Relaxed crystal structures

Tl2GeF6 (P-3m1), relaxed in HSE06:
{"group": "P-3m1", "cell": {"a": 5.938, "c": 5.049}, "sites": [["Tl", "2d", "1/3", "2/3", 0.2918], ["Ge", "1a", 0, 0, 0], ["F", "6i", 0.145, 0.855, 0.798]]}

CsGeF3 (R3m), relaxed in HSE06:
{"group": "R3m", "cell": {"a": 7.1, "c": 7.786}, "sites": [["Cs", "3a", 0, 0, 0], ["Ge", "3a", 0, 0, 0.5056], ["F", "9b", 0.1237, 0.8763, 0.3697]]}

K3TlF4 (Pm-3m), relaxed in HSE06:
{"group": "Pm-3m", "cell": {"a": 5.459}, "sites": [["Tl", "1a", 0, 0, 0], ["K", "3c", 0, 0.5, 0.5], ["F", "3d", 0.5, 0, 0], ["F", "1b", 0.5, 0.5, 0.5]]}

Cs3TlF4 (Pm-3m), relaxed in HSE06:
{"group": "Pm-3m", "cell": {"a": 5.978}, "sites": [["Tl", "1a", 0, 0, 0], ["Cs", "3c", 0, 0.5, 0.5], ["F", "3d", 0.5, 0, 0], ["F", "1b", 0.5, 0.5, 0.5]]}

K3TlF4 (I4/mmm), relaxed in HSE06:
{"group": "I4/mmm", "cell": {"a": 5.456, "c": 10.918}, "sites": [["Tl", "2a", 0, 0, 0], ["K", "2b", 0, 0, 0.5], ["K", "4d", 0, 0.5, 0.25], ["F", "4c", 0, 0.5, 0], ["F", "4e", 0, 0, 0.2576]]}

TlCdF3 (Pm-3m), relaxed in HSE06:
{"group": "Pm-3m", "cell": {"a": 4.448}, "sites": [["Tl", "1a", 0, 0, 0], ["Cd", "1b", 0.5, 0.5, 0.5], ["F", "3c", 0, 0.5, 0.5]]}

Tl2TiF6 (P-3m1), relaxed in HSE06:
{"group": "P-3m1", "cell": {"a": 6.021, "c": 4.953}, "sites": [["Tl", "2d", "1/3", "2/3", 0.3111], ["Ti", "1a", 0, 0, 0], ["F", "6i", 0.1483, 0.8517, 0.7878]]}
